Relaxed structures: Ta4CoP

In Ta4CoP, one P atom in 4 was replaced by C, As or Te. All runs used one cell of 24 atoms, in which the atoms and the lattice relaxed.

Ta4CoP (I422), relaxed in r2SCAN+SOC:
{"group": "I422", "cell": {"a": 6.109, "c": 4.929}, "sites": [["Co", "2a", 0, 0, 0], ["P", "2b", 0, 0, 0.5], ["Ta", "8j", 0.1611, 0.3389, 0.75]]}

C substituting for P in Ta4CoP (I422), 1 in 4, relaxed in r2SCAN:
{"group": "I422", "cell": {"a": 8.56, "c": 9.869}, "sites": [["C", "2b", 0, 0, 0.5], ["Co", "4c", 0, 0.5, 0], ["Co", "4e", 0, 0, 0.2464], ["P", "2a", 0, 0, 0], ["P", "4d", 0, 0.5, 0.25], ["Ta", "16k", 0.0858, 0.2409, 0.3774], ["Ta", "16k", 0.0903, 0.2511, 0.8761]]}

C substituting for P in Ta4CoP (I422), 1 in 4, relaxed in PBEsol:
{"group": "I422", "cell": {"a": 8.515, "c": 9.824}, "sites": [["C", "2b", 0, 0, 0.5], ["Co", "4c", 0, 0.5, 0], ["Co", "4e", 0, 0, 0.2465], ["P", "2a", 0, 0, 0], ["P", "4d", 0, 0.5, 0.25], ["Ta", "16k", 0.0858, 0.2406, 0.3776], ["Ta", "16k", 0.0906, 0.2511, 0.876]]}

C substituting for P in Ta4CoP (I422), 1 in 4, relaxed in r2SCAN+SOC:
{"group": "I422", "cell": {"a": 8.556, "c": 9.868}, "sites": [["C", "2b", 0, 0, 0.5], ["Co", "4c", 0, 0.5, 0], ["Co", "4e", 0, 0, 0.2462], ["P", "2a", 0, 0, 0], ["P", "4d", 0, 0.5, 0.25], ["Ta", "16k", 0.0857, 0.2409, 0.3773], ["Ta", "16k", 0.0903, 0.2511, 0.8761]]}

As substituting for P in Ta4CoP (I422), 1 in 4, relaxed in r2SCAN:
{"group": "I422", "cell": {"a": 8.671, "c": 9.892}, "sites": [["As", "2b", 0, 0, 0.5], ["Co", "4c", 0, 0.5, 0], ["Co", "4e", 0, 0, 0.2469], ["P", "2a", 0, 0, 0], ["P", "4d", 0, 0.5, 0.25], ["Ta", "16k", 0.0889, 0.25, 0.8749], ["Ta", "16k", 0.0898, 0.2537, 0.3732]]}

As substituting for P in Ta4CoP (I422), 1 in 4, relaxed in PBEsol:
{"group": "I422", "cell": {"a": 8.628, "c": 9.846}, "sites": [["As", "2b", 0, 0, 0.5], ["Co", "4c", 0, 0.5, 0], ["Co", "4e", 0, 0, 0.247], ["P", "2a", 0, 0, 0], ["P", "4d", 0, 0.5, 0.25], ["Ta", "16k", 0.0892, 0.25, 0.8749], ["Ta", "16k", 0.0901, 0.2537, 0.3731]]}

As substituting for P in Ta4CoP (I422), 1 in 4, relaxed in r2SCAN+SOC:
{"group": "I422", "cell": {"a": 8.669, "c": 9.889}, "sites": [["As", "2b", 0, 0, 0.5], ["Co", "4c", 0, 0.5, 0], ["Co", "4e", 0, 0, 0.2468], ["P", "2a", 0, 0, 0], ["P", "4d", 0, 0.5, 0.25], ["Ta", "16k", 0.0889, 0.25, 0.8749], ["Ta", "16k", 0.0897, 0.2537, 0.3732]]}

Te substituting for P in Ta4CoP (I422), 1 in 4, relaxed in r2SCAN:
{"group": "I422", "cell": {"a": 8.746, "c": 9.918}, "sites": [["Co", "4c", 0, 0.5, 0], ["Co", "4e", 0, 0, 0.2444], ["P", "2a", 0, 0, 0], ["P", "4d", 0, 0.5, 0.25], ["Ta", "16k", 0.0883, 0.2495, 0.8747], ["Ta", "16k", 0.0924, 0.261, 0.3708], ["Te", "2b", 0, 0, 0.5]]}

Te substituting for P in Ta4CoP (I422), 1 in 4, relaxed in PBEsol:
{"group": "I422", "cell": {"a": 8.699, "c": 9.877}, "sites": [["Co", "4c", 0, 0.5, 0], ["Co", "4e", 0, 0, 0.2445], ["P", "2a", 0, 0, 0], ["P", "4d", 0, 0.5, 0.25], ["Ta", "16k", 0.0885, 0.2496, 0.8748], ["Ta", "16k", 0.0927, 0.2609, 0.3708], ["Te", "2b", 0, 0, 0.5]]}

Te substituting for P in Ta4CoP (I422), 1 in 4, relaxed in r2SCAN+SOC:
{"group": "I422", "cell": {"a": 8.743, "c": 9.915}, "sites": [["Co", "4c", 0, 0.5, 0], ["Co", "4e", 0, 0, 0.2444], ["P", "2a", 0, 0, 0], ["P", "4d", 0, 0.5, 0.25], ["Ta", "16k", 0.0882, 0.2495, 0.8746], ["Ta", "16k", 0.0924, 0.261, 0.3708], ["Te", "2b", 0, 0, 0.5]]}
